Relaxed surfaces of Ba5Ru2O10 (P63/mmc)

Miller indices refer to the conventional cell with roughly a = 6.0 Å, c = 18.0 Å. A slab's termination, or an adsorbate's site, needn't be the most stable one. Unless it was free, the lattice is the bulk crystal's, which may come from another functional.

A (10-11) slab with H added as an adsorbate (40 Ba, 1 H, 80 O and 16 Ru atoms, net moment 1 μB), relaxed in r2SCAN with the first 41 atoms held:
137
Lattice="11.9354 0 0 2.9883 18.6235 0 0 0 25.7349" pbc="T T F"
O 7.441 1.435 7.298
O 10.426 1.366 7.293
Ba 8.969 3.637 7.332
O 11.989 3.694 7.318
O 5.896 3.827 7.279
Ba 14.248 17.665 7.349
O 1.326 1.142 7.371
O 4.604 1.247 7.381
Ba 2.951 3.544 7.366
O 3.053 10.492 7.367
O 8.875 10.487 7.365
Ba 9.559 17.757 7.4
O 11.943 8.429 7.517
Ba 11.934 10.766 7.473
Ba 5.975 11.002 7.693
Ba 2.611 7.866 7.974
Ba 9.313 7.884 7.983
Ru 11.9 1.992 8.294
Ru 5.976 2.117 8.287
O 11.899 17.192 8.389
O 10.504 5.746 8.636
O 4.54 5.968 8.598
O 7.348 5.989 8.567
O 1.472 5.706 8.656
Ba 11.911 14.707 8.696
Ba 5.964 14.975 8.745
O 2.925 15.228 8.721
O 8.985 15.208 8.703
O 10.301 12.592 8.847
O 4.363 12.63 8.859
O 7.565 12.615 8.856
O 13.575 12.605 8.852
Ru 5.956 4.786 9.032
Ru 11.935 4.619 9.102
Ru 2.975 11.091 9.141
Ru 8.958 11.095 9.141
O 4.64 3.173 9.439
O 7.31 3.236 9.403
O 1.301 3.015 9.502
O 10.581 3.088 9.478
O 5.85 16.975 9.935
O 11.746 0.447 9.51
O 6.099 0.613 9.55
O 4.403 9.867 9.579
O 7.532 9.862 9.576
O 10.317 9.913 9.646
O 1.626 9.902 9.655
Ba 2.988 0.815 9.829
Ba 8.957 0.869 9.81
Ru 2.98 13.73 9.923
Ru 8.933 13.704 9.891
Ba 5.967 7.901 10.037
Ba 11.93 7.816 10.131
Ba 3.173 16.964 10.813
Ba 8.817 16.958 10.844
O 11.944 5.022 10.95
O 5.956 5.306 10.898
O 7.526 14.42 10.932
O 10.353 14.46 10.922
Ba 2.923 4.894 11.029
Ba 9.002 4.912 10.985
O 2.983 12.003 11.008
O 8.935 11.997 11.005
O 4.344 14.46 11.024
O 13.533 14.529 10.988
Ba 11.925 11.894 11.304
Ba 5.945 11.913 11.395
O 9.659 7.19 11.552
O 2.261 7.135 11.708
Ba 5.987 2.411 11.856
Ba 11.911 2.439 11.945
O 8.942 2.278 12.248
O 10.563 18.459 12.238
O 4.381 0.001 12.333
O 2.996 2.391 12.346
Ba 2.912 9.427 12.292
Ba 8.993 9.439 12.268
O 11.923 9.377 12.332
O 13.309 18.36 12.31
O 5.948 8.964 12.37
O 4.573 18.498 12.396
Ba 6.105 16.023 12.457
Ba 11.763 15.959 12.451
Ba 11.916 6.581 13.086
Ba 5.944 6.409 13.274
O 8.839 16.022 13.262
Ru 8.934 0.55 13.35
Ru 2.979 0.66 13.455
Ba 2.978 13.452 13.461
Ba 8.894 13.551 13.477
O 7.51 4.397 13.636
O 10.293 4.389 13.581
O 5.839 13.704 13.703
O 1.615 4.406 13.776
O 4.62 11.056 13.823
O 7.275 11.106 13.801
O 13.29 11.31 13.84
O 10.602 11.399 13.805
O 4.394 4.571 13.922
O 12.137 13.964 13.866
Ru 8.927 3.199 14.098
Ru 2.98 3.202 14.185
Ru 5.959 9.495 14.238
Ru 11.912 9.8 14.181
O 7.56 1.671 14.388
O 10.263 1.689 14.409
O 1.599 1.694 14.521
Ba 8.925 18.068 14.505
Ba 2.995 18.231 14.528
O 4.365 1.743 14.559
O 1.403 8.642 14.61
O 10.438 8.685 14.565
O 5.991 17.75 14.619
O 11.918 17.691 14.575
O 4.545 8.318 14.686
O 7.377 8.316 14.659
Ru 5.947 12.184 14.955
Ru 11.944 12.396 15.044
O 3.072 15.741 15.001
Ba 2.514 6.44 15.31
Ba 9.421 6.445 15.343
Ba 6.016 3.374 15.59
Ba 11.831 3.549 15.703
O 11.865 5.936 15.729
O 8.897 3.811 15.878
Ba 2.933 10.693 15.93
Ba 8.983 10.798 15.881
O 4.484 12.871 15.93
O 7.319 13.046 15.868
Ba 5.37 15.189 15.899
O 6.007 10.474 15.965
O 11.843 10.663 15.989
O 10.575 13.23 15.954
Ba 12.684 15.336 15.997
O 13.415 12.975 16.068
O 3.085 3.835 16.213
H 2.874 3.053 16.732

A (10-11) slab with H added as an adsorbate (40 Ba, 1 H, 80 O and 16 Ru atoms, net moment 1 μB), relaxed in r2SCAN with the first 41 atoms held:
137
Lattice="11.9354 0 0 2.9883 18.6235 0 0 0 25.7349" pbc="T T F"
O 7.441 1.435 7.298
O 10.426 1.366 7.293
Ba 8.969 3.637 7.332
O 11.989 3.694 7.318
O 5.896 3.827 7.279
Ba 14.248 17.665 7.349
O 1.326 1.142 7.371
O 4.604 1.247 7.381
Ba 2.951 3.544 7.366
O 3.053 10.492 7.367
O 8.875 10.487 7.365
Ba 9.559 17.757 7.4
O 11.943 8.429 7.517
Ba 11.934 10.766 7.473
Ba 5.975 11.002 7.693
Ba 2.611 7.866 7.974
Ba 9.313 7.884 7.983
Ru 11.9 1.992 8.294
Ru 5.976 2.117 8.287
O 11.899 17.192 8.389
O 10.504 5.746 8.636
O 4.54 5.968 8.598
O 7.348 5.989 8.567
O 1.472 5.706 8.656
Ba 11.911 14.707 8.696
Ba 5.964 14.975 8.745
O 2.925 15.228 8.721
O 8.985 15.208 8.703
O 10.301 12.592 8.847
O 4.363 12.63 8.859
O 7.565 12.615 8.856
O 13.575 12.605 8.852
Ru 5.956 4.786 9.032
Ru 11.935 4.619 9.102
Ru 2.975 11.091 9.141
Ru 8.958 11.095 9.141
O 4.64 3.173 9.439
O 7.31 3.236 9.403
O 1.301 3.015 9.502
O 10.581 3.088 9.478
O 5.85 16.975 9.935
O 11.744 0.445 9.508
O 6.102 0.613 9.55
O 4.403 9.869 9.58
O 7.532 9.861 9.575
O 10.31 9.905 9.648
O 1.62 9.909 9.651
Ba 2.992 0.81 9.8
Ba 8.961 0.871 9.834
Ru 2.98 13.73 9.924
Ru 8.937 13.704 9.891
Ba 5.959 7.901 10.037
Ba 11.933 7.817 10.13
Ba 3.168 16.964 10.814
Ba 8.851 16.957 10.842
O 11.928 5.023 10.949
O 5.97 5.303 10.898
O 7.533 14.422 10.935
O 10.36 14.458 10.92
Ba 2.925 4.909 11.001
Ba 9.004 4.894 11.019
O 2.984 12.003 11.008
O 8.937 11.997 11.004
O 4.345 14.461 11.025
O 13.534 14.529 10.989
Ba 11.929 11.899 11.305
Ba 5.955 11.907 11.395
O 2.248 7.173 11.611
O 9.65 7.153 11.652
Ba 5.966 2.416 11.86
Ba 11.95 2.446 11.952
O 8.953 2.312 12.284
O 3.012 2.357 12.298
Ba 2.916 9.432 12.283
Ba 9.001 9.437 12.278
O 11.918 9.383 12.331
O 13.313 18.345 12.322
O 10.578 18.499 12.273
O 7.39 18.59 12.298
O 5.97 8.966 12.37
Ba 6.116 16.007 12.443
O 4.582 18.513 12.379
Ba 11.764 15.978 12.467
Ba 11.936 6.585 13.083
Ba 6.011 6.409 13.271
O 8.884 16.023 13.258
Ru 3.022 0.642 13.402
Ru 8.976 0.57 13.397
Ba 2.985 13.455 13.46
Ba 8.907 13.55 13.478
O 1.633 4.432 13.628
O 10.32 4.365 13.712
O 4.411 4.476 13.723
O 5.848 13.7 13.702
O 7.539 4.507 13.846
O 4.63 11.049 13.824
O 7.285 11.107 13.8
O 13.293 11.316 13.835
O 10.605 11.403 13.811
O 12.144 13.972 13.872
Ru 8.965 3.147 14.113
Ru 3.004 3.254 14.161
Ru 5.973 9.493 14.239
Ru 11.918 9.805 14.181
O 10.347 1.638 14.441
O 1.675 1.747 14.476
O 4.393 1.736 14.458
O 7.59 1.688 14.482
Ba 8.967 18.069 14.502
Ba 3.048 18.231 14.529
O 1.416 8.652 14.595
O 10.451 8.683 14.58
O 11.942 17.692 14.605
O 6.019 17.754 14.586
O 4.571 8.301 14.686
O 7.403 8.327 14.66
Ru 5.958 12.179 14.954
Ru 11.952 12.402 15.046
O 3.096 15.742 15.002
Ba 2.511 6.447 15.333
Ba 9.422 6.436 15.301
Ba 5.965 3.377 15.585
Ba 12.006 3.56 15.71
O 11.929 5.941 15.721
O 3.007 3.859 15.939
Ba 2.937 10.698 15.926
Ba 8.994 10.794 15.888
O 4.496 12.869 15.93
O 7.329 13.046 15.866
Ba 5.391 15.177 15.901
O 6.021 10.472 15.966
O 11.858 10.667 15.989
O 10.584 13.229 15.962
Ba 12.708 15.345 15.999
O 8.866 3.777 16.147
O 13.427 12.979 16.066
H 9.064 2.967 16.631

A (10-11) slab with H added as an adsorbate (40 Ba, 1 H, 80 O and 16 Ru atoms, net moment 1 μB), relaxed in r2SCAN with the first 41 atoms held:
137
Lattice="11.9354 0 0 2.9883 18.6235 0 0 0 25.7349" pbc="T T F"
O 7.441 1.435 7.298
O 10.426 1.366 7.293
Ba 8.969 3.637 7.332
O 11.989 3.694 7.318
O 5.896 3.827 7.279
Ba 14.248 17.665 7.349
O 1.326 1.142 7.371
O 4.604 1.247 7.381
Ba 2.951 3.544 7.366
O 3.053 10.492 7.367
O 8.875 10.487 7.365
Ba 9.559 17.757 7.4
O 11.943 8.429 7.517
Ba 11.934 10.766 7.473
Ba 5.975 11.002 7.693
Ba 2.611 7.866 7.974
Ba 9.313 7.884 7.983
Ru 11.9 1.992 8.294
Ru 5.976 2.117 8.287
O 11.899 17.192 8.389
O 10.504 5.746 8.636
O 4.54 5.968 8.598
O 7.348 5.989 8.567
O 1.472 5.706 8.656
Ba 11.911 14.707 8.696
Ba 5.964 14.975 8.745
O 2.925 15.228 8.721
O 8.985 15.208 8.703
O 10.301 12.592 8.847
O 4.363 12.63 8.859
O 7.565 12.615 8.856
O 13.575 12.605 8.852
Ru 5.956 4.786 9.032
Ru 11.935 4.619 9.102
Ru 2.975 11.091 9.141
Ru 8.958 11.095 9.141
O 4.64 3.173 9.439
O 7.31 3.236 9.403
O 1.301 3.015 9.502
O 10.581 3.088 9.478
O 5.85 16.975 9.935
O 11.742 0.44 9.501
O 6.101 0.614 9.553
O 4.401 9.867 9.576
O 7.535 9.857 9.571
O 1.624 9.898 9.657
O 10.305 9.892 9.657
Ba 2.982 0.817 9.843
Ba 8.965 0.877 9.829
Ru 2.978 13.735 9.925
Ru 8.936 13.708 9.892
Ba 5.957 7.902 10.01
Ba 11.936 7.819 10.135
Ba 3.176 16.98 10.824
Ba 8.824 16.964 10.849
O 11.929 5.049 10.94
O 5.967 5.304 10.89
O 7.531 14.419 10.935
O 10.359 14.455 10.922
Ba 9.011 4.863 11.012
O 2.981 12 11.007
O 8.939 11.996 11.003
O 4.343 14.459 11.026
O 13.53 14.526 10.988
Ba 2.914 4.869 11.066
Ba 11.927 11.894 11.32
Ba 5.955 11.924 11.388
O 2.284 7.147 11.717
O 9.589 7.109 11.812
Ba 5.947 2.371 11.876
Ba 11.977 2.466 11.995
O 8.963 2.297 12.291
O 3.007 2.378 12.333
O 5.962 8.998 12.336
Ba 2.911 9.439 12.279
Ba 9.002 9.449 12.285
O 13.307 18.364 12.324
O 10.566 18.484 12.257
O 7.372 18.601 12.328
O 11.917 9.337 12.361
O 4.567 18.523 12.395
Ba 6.11 16.043 12.457
Ba 11.76 15.966 12.466
Ba 11.944 6.556 13.071
Ba 5.984 6.394 13.182
O 8.88 16.013 13.258
Ru 8.946 0.564 13.373
Ru 2.998 0.673 13.459
Ba 2.98 13.447 13.463
Ba 8.904 13.55 13.477
O 10.347 4.383 13.65
O 1.559 4.475 13.687
O 7.571 4.462 13.724
O 5.845 13.704 13.71
O 4.397 4.588 13.807
O 4.628 11.055 13.814
O 7.285 11.106 13.793
O 13.294 11.267 13.85
O 10.606 11.359 13.821
O 12.131 13.926 13.847
Ru 2.983 3.201 14.227
Ru 8.962 3.19 14.171
Ru 5.969 9.507 14.201
Ru 11.915 9.763 14.214
O 7.584 1.688 14.432
O 1.582 1.71 14.511
O 4.426 1.679 14.508
O 10.287 1.687 14.46
Ba 8.934 18.061 14.525
Ba 3.021 18.229 14.535
O 4.569 8.304 14.627
O 7.382 8.308 14.61
O 10.458 8.64 14.641
O 5.982 17.727 14.609
O 11.919 17.687 14.584
O 1.38 8.582 14.675
Ru 5.955 12.183 14.957
Ru 11.952 12.374 15.044
O 3.067 15.72 14.991
Ba 2.772 6.379 15.09
Ba 9.185 6.419 15.054
Ba 5.918 3.352 15.574
Ba 11.99 3.587 15.662
O 8.954 3.817 15.924
O 11.874 6.149 15.893
O 6.015 10.456 15.945
Ba 2.944 10.674 15.934
Ba 8.99 10.796 15.901
O 4.497 12.861 15.934
O 7.333 13.031 15.87
Ba 5.372 15.204 15.893
O 2.973 3.822 15.982
H 11.921 7.108 16.01
O 11.858 10.647 16.008
O 10.584 13.209 15.954
Ba 12.688 15.327 15.987
O 13.428 12.963 16.052

A (10-11) slab with H added as an adsorbate (40 Ba, 1 H, 80 O and 16 Ru atoms, net moment 1 μB), relaxed in r2SCAN with the first 41 atoms held:
137
Lattice="11.9354 0 0 2.9883 18.6235 0 0 0 25.7349" pbc="T T F"
O 7.441 1.435 7.298
O 10.426 1.366 7.293
Ba 8.969 3.637 7.332
O 11.989 3.694 7.318
O 5.896 3.827 7.279
Ba 14.248 17.665 7.349
O 1.326 1.142 7.371
O 4.604 1.247 7.381
Ba 2.951 3.544 7.366
O 3.053 10.492 7.367
O 8.875 10.487 7.365
Ba 9.559 17.757 7.4
O 11.943 8.429 7.517
Ba 11.934 10.766 7.473
Ba 5.975 11.002 7.693
Ba 2.611 7.866 7.974
Ba 9.313 7.884 7.983
Ru 11.9 1.992 8.294
Ru 5.976 2.117 8.287
O 11.899 17.192 8.389
O 10.504 5.746 8.636
O 4.54 5.968 8.598
O 7.348 5.989 8.567
O 1.472 5.706 8.656
Ba 11.911 14.707 8.696
Ba 5.964 14.975 8.745
O 2.925 15.228 8.721
O 8.985 15.208 8.703
O 10.301 12.592 8.847
O 4.363 12.63 8.859
O 7.565 12.615 8.856
O 13.575 12.605 8.852
Ru 5.956 4.786 9.032
Ru 11.935 4.619 9.102
Ru 2.975 11.091 9.141
Ru 8.958 11.095 9.141
O 4.64 3.173 9.439
O 7.31 3.236 9.403
O 1.301 3.015 9.502
O 10.581 3.088 9.478
O 5.85 16.975 9.935
O 11.742 0.443 9.501
O 6.102 0.612 9.55
O 1.603 9.917 9.65
O 4.394 9.863 9.576
O 7.532 9.852 9.568
O 10.28 9.861 9.67
Ba 2.992 0.818 9.846
Ba 8.964 0.865 9.832
Ru 2.978 13.734 9.923
Ru 8.933 13.707 9.894
Ba 5.939 7.903 10.023
Ba 12.006 7.832 10.102
Ba 3.188 16.979 10.823
O 11.886 5.081 10.939
O 5.952 5.301 10.89
O 7.528 14.417 10.932
O 10.356 14.449 10.921
Ba 8.83 16.963 10.852
O 2.983 11.995 11.005
O 8.937 11.992 11.002
O 4.345 14.455 11.024
O 13.532 14.522 10.987
Ba 8.995 4.81 11.06
Ba 2.944 4.896 11.055
Ba 11.913 11.875 11.326
Ba 5.955 11.934 11.393
O 2.241 7.218 11.491
Ba 5.951 2.368 11.892
Ba 11.975 2.449 11.986
O 8.992 2.232 12.277
O 3.039 2.412 12.332
O 9.156 6.93 12.345
O 5.97 9.003 12.349
Ba 2.926 9.44 12.274
Ba 8.964 9.421 12.326
O 13.326 18.308 12.334
O 10.582 18.44 12.255
O 7.38 18.61 12.322
O 11.84 9.277 12.353
O 4.577 18.555 12.378
Ba 11.772 15.947 12.454
Ba 6.114 16.049 12.46
Ba 11.99 6.531 13.087
Ba 6.102 6.405 13.184
O 8.836 16.001 13.262
Ru 8.961 0.511 13.378
Ru 3.009 0.696 13.449
Ba 2.986 13.442 13.46
Ba 8.904 13.542 13.49
O 10.392 4.292 13.634
O 7.555 4.332 13.67
O 1.62 4.536 13.688
O 5.856 13.714 13.707
O 4.429 4.633 13.842
O 4.621 11.077 13.805
O 7.288 11.111 13.803
O 13.283 11.247 13.801
O 10.594 11.329 13.834
O 12.115 13.903 13.829
Ru 8.98 3.125 14.159
Ru 3.017 3.237 14.227
Ru 5.955 9.523 14.218
Ru 11.917 9.74 14.207
O 7.6 1.623 14.434
O 10.304 1.622 14.472
O 1.601 1.743 14.485
O 4.437 1.691 14.499
Ba 8.932 18.049 14.523
Ba 3.057 18.223 14.535
O 4.56 8.31 14.623
O 1.403 8.558 14.613
O 11.921 17.634 14.586
O 5.976 17.75 14.6
O 7.368 8.371 14.688
O 10.476 8.639 14.696
Ba 9.171 6.426 14.926
Ru 5.951 12.197 14.958
Ru 11.959 12.354 15.027
O 3.077 15.716 14.987
Ba 2.819 6.371 15.197
Ba 5.962 3.336 15.574
Ba 11.997 3.577 15.654
O 8.947 3.777 15.895
O 11.931 6.129 15.874
Ba 2.948 10.677 15.92
Ba 8.979 10.769 15.914
O 4.494 12.879 15.93
O 7.33 13.038 15.877
Ba 5.378 15.212 15.891
O 2.99 3.821 15.997
H 11.914 7.086 16.002
O 5.978 10.48 15.957
O 11.911 10.63 15.996
O 13.449 12.952 16.007
O 10.606 13.184 15.962
Ba 12.692 15.316 15.976

A (10-11) slab (40 Ba, 80 O and 16 Ru atoms), relaxed in r2SCAN with the first 41 atoms held:
136
Lattice="11.9354 0 0 2.9883 18.6235 0 0 0 25.7349" pbc="T T F"
O 7.441 1.435 7.298
O 10.426 1.366 7.293
Ba 8.969 3.637 7.332
O 11.989 3.694 7.318
O 5.896 3.827 7.279
Ba 14.248 17.665 7.349
O 1.326 1.142 7.371
O 4.604 1.247 7.381
Ba 2.951 3.544 7.366
O 3.053 10.492 7.367
O 8.875 10.487 7.365
Ba 9.559 17.757 7.4
O 11.943 8.429 7.517
Ba 11.934 10.766 7.473
Ba 5.975 11.002 7.693
Ba 2.611 7.866 7.974
Ba 9.313 7.884 7.983
Ru 11.9 1.992 8.294
Ru 5.976 2.117 8.287
O 11.899 17.192 8.389
O 10.504 5.746 8.636
O 4.54 5.968 8.598
O 7.348 5.989 8.567
O 1.472 5.706 8.656
Ba 11.911 14.707 8.696
Ba 5.964 14.975 8.745
O 2.925 15.228 8.721
O 8.985 15.208 8.703
O 10.301 12.592 8.847
O 4.363 12.63 8.859
O 7.565 12.615 8.856
O 13.575 12.605 8.852
Ru 5.956 4.786 9.032
Ru 11.935 4.619 9.102
Ru 2.975 11.091 9.141
Ru 8.958 11.095 9.141
O 4.64 3.173 9.439
O 7.31 3.236 9.403
O 1.301 3.015 9.502
O 10.581 3.088 9.478
O 5.85 16.975 9.935
O 11.743 0.444 9.504
O 6.099 0.61 9.546
O 1.599 9.926 9.643
O 4.4 9.873 9.578
O 7.53 9.853 9.571
O 10.279 9.864 9.666
Ba 2.998 0.816 9.817
Ba 8.958 0.865 9.826
Ru 2.982 13.73 9.921
Ru 8.931 13.703 9.893
Ba 5.919 7.901 10.04
Ba 12.005 7.833 10.113
Ba 3.187 16.968 10.815
Ba 8.833 16.951 10.845
O 11.907 5.071 10.942
O 5.955 5.305 10.897
O 7.524 14.416 10.927
O 10.35 14.455 10.924
Ba 2.945 4.918 10.99
O 2.987 11.999 11.005
O 8.934 11.994 11.001
O 4.348 14.456 11.021
O 13.537 14.526 10.985
Ba 9.003 4.84 11.065
Ba 11.919 11.878 11.316
O 2.288 7.244 11.382
Ba 5.958 11.915 11.398
Ba 5.961 2.415 11.887
Ba 11.954 2.452 11.969
O 8.973 2.218 12.26
O 3.052 2.384 12.318
O 9.284 6.934 12.345
O 11.856 9.325 12.333
Ba 2.93 9.436 12.283
Ba 8.97 9.407 12.338
O 13.331 18.301 12.334
O 10.578 18.418 12.251
O 7.386 18.601 12.316
O 5.963 8.962 12.374
Ba 11.79 15.943 12.439
O 4.579 18.555 12.376
Ba 6.112 16.017 12.46
Ba 11.987 6.561 13.115
Ba 6.086 6.41 13.256
O 8.78 16.005 13.268
Ru 8.956 0.497 13.369
Ru 3.019 0.672 13.414
Ba 2.995 13.452 13.46
Ba 8.9 13.541 13.489
O 10.394 4.249 13.589
O 1.728 4.507 13.628
O 7.559 4.326 13.665
O 5.865 13.698 13.698
O 4.498 4.462 13.783
O 4.629 11.066 13.812
O 7.293 11.095 13.814
O 13.292 11.302 13.797
O 10.605 11.392 13.822
O 12.139 13.955 13.85
Ru 8.984 3.118 14.13
Ru 3.039 3.285 14.193
Ru 5.949 9.498 14.247
Ru 11.918 9.794 14.185
O 7.588 1.612 14.425
O 10.297 1.604 14.443
O 4.394 1.728 14.499
O 1.667 1.798 14.466
Ba 8.94 18.039 14.515
Ba 3.066 18.241 14.545
O 1.422 8.631 14.565
O 10.449 8.73 14.645
O 11.916 17.629 14.584
O 5.987 17.775 14.595
O 4.545 8.309 14.665
O 7.362 8.339 14.708
Ba 9.338 6.429 15.029
Ru 5.96 12.182 14.956
Ru 11.968 12.394 15.031
O 3.108 15.749 14.989
Ba 2.508 6.437 15.464
Ba 6.045 3.308 15.607
Ba 11.921 3.568 15.749
O 11.979 5.931 15.662
O 8.952 3.753 15.884
Ba 2.941 10.697 15.916
Ba 9.006 10.783 15.915
O 4.499 12.88 15.922
O 7.332 13.04 15.874
Ba 5.398 15.185 15.9
O 3.029 3.868 15.971
O 5.983 10.479 15.971
O 11.911 10.667 15.986
O 13.459 12.981 16.023
O 10.616 13.224 15.968
Ba 12.71 15.342 15.987

A (10-11) slab (40 Ba, 80 O and 16 Ru atoms), relaxed in RPBE with the first 54 atoms held:
136
Lattice="12.2874 0 0 3.0862 18.7498 0 0 0 26.0183" pbc="T T F"
O 6.131 0.522 10.896
O 12.275 0.522 10.896
O 1.663 9.875 10.97
O 4.469 9.868 10.97
O 7.806 9.875 10.97
O 10.613 9.868 10.97
Ba 3.055 0.798 11.139
Ba 9.199 0.798 11.139
Ru 3.07 13.74 11.273
Ru 9.213 13.74 11.273
Ba 6.139 7.897 11.395
Ba 12.283 7.897 11.395
Ba 3.062 17.021 12.241
Ba 9.206 17.021 12.241
Ba 3.055 4.791 12.322
Ba 9.199 4.791 12.322
O 6.131 5.155 12.27
O 12.275 5.155 12.27
O 4.469 14.514 12.348
O 7.806 14.508 12.343
O 10.613 14.514 12.348
O 13.95 14.508 12.343
O 3.071 11.983 12.362
O 9.215 11.983 12.362
Ba 6.132 11.917 12.582
Ba 12.276 11.917 12.582
O 3.057 7.103 13.009
O 9.201 7.103 13.009
Ba 6.127 2.289 13.436
Ba 12.27 2.289 13.436
O 3.044 2.224 13.657
O 9.188 2.224 13.657
O 6.128 9.051 13.749
O 12.271 9.051 13.749
Ba 3.06 9.415 13.696
Ba 9.203 9.415 13.696
O 4.732 18.442 13.671
O 7.539 18.448 13.675
O 10.876 18.442 13.671
O 13.682 18.448 13.675
Ba 6.139 15.935 13.778
Ba 12.283 15.935 13.778
Ba 6.119 6.309 14.623
Ba 12.263 6.309 14.623
Ru 3.045 0.466 14.745
Ru 9.189 0.466 14.745
Ba 3.06 13.408 14.879
Ba 9.203 13.408 14.879
O 1.646 4.339 15.048
O 4.452 4.331 15.049
O 7.789 4.339 15.048
O 10.596 4.331 15.049
O 6.128 13.684 15.122
O 12.271 13.684 15.122
O 1.24 1.168 8.571
O 7.398 1.204 8.573
O 12.228 3.739 8.573
O 6.076 3.785 8.57
O 4.534 1.331 8.717
O 10.674 1.313 8.723
Ba 3.052 3.537 8.66
Ba 9.198 3.522 8.654
O 12.266 8.484 8.74
O 3.128 10.507 8.666
O 9.141 10.514 8.664
Ba 12.3 10.836 8.786
Ba 8.669 17.83 8.757
Ba 14.782 17.799 8.753
Ba 6.16 10.976 9.036
Ba 9.704 7.905 9.128
Ba 2.61 7.889 9.188
Ru 12.247 2.049 9.619
Ru 6.099 2.08 9.613
O 4.69 5.963 9.903
O 7.52 5.958 9.881
O 1.425 5.771 9.966
O 10.799 5.77 9.985
O 9.312 15.226 10.049
Ba 12.297 14.843 10.066
Ba 6.155 14.893 10.08
O 3.177 15.231 10.051
O 4.511 12.604 10.191
O 7.778 12.644 10.172
O 10.598 12.611 10.199
O 13.983 12.65 10.177
Ru 6.108 4.756 10.348
Ru 12.256 4.61 10.411
O 6.811 17.184 10.437
O 12.935 17.165 10.421
Ru 3.071 11.105 10.473
Ru 9.223 11.103 10.474
O 1.383 3.052 10.745
O 7.508 3.138 10.695
O 4.752 3.17 10.789
O 10.894 3.081 10.855
O 4.753 11.035 15.235
O 10.891 11.125 15.169
O 7.508 11.071 15.318
O 13.669 11.154 15.261
Ru 3.045 3.103 15.546
Ru 9.198 3.102 15.545
Ru 12.255 9.597 15.607
O 3.702 15.79 15.611
O 9.866 15.773 15.582
Ru 6.108 9.449 15.671
O 1.666 1.56 15.836
O 4.482 1.601 15.83
O 7.75 1.565 15.843
O 10.568 1.593 15.824
Ba 9.211 18.067 15.937
O 10.796 8.439 16.034
O 6.24 17.726 15.967
O 12.372 17.728 15.968
Ba 3.075 18.112 15.958
O 4.691 8.249 16.117
O 7.521 8.241 16.137
O 1.422 8.434 16.05
Ru 6.101 12.127 16.406
Ru 12.248 12.155 16.396
Ba 9.651 6.316 16.847
Ba 2.56 6.311 16.873
Ba 6.117 3.232 16.981
Ba 12.255 3.373 17.233
O 12.262 5.724 17.276
O 4.534 12.872 17.302
O 10.682 12.892 17.301
Ba 5.558 15.133 17.262
Ba 11.72 15.15 17.265
O 3.113 3.696 17.354
O 9.126 3.697 17.353
O 6.092 10.421 17.447
O 12.247 10.467 17.445
Ba 3.037 10.673 17.359
Ba 9.181 10.692 17.369
O 7.403 13 17.445
O 13.536 13.036 17.44
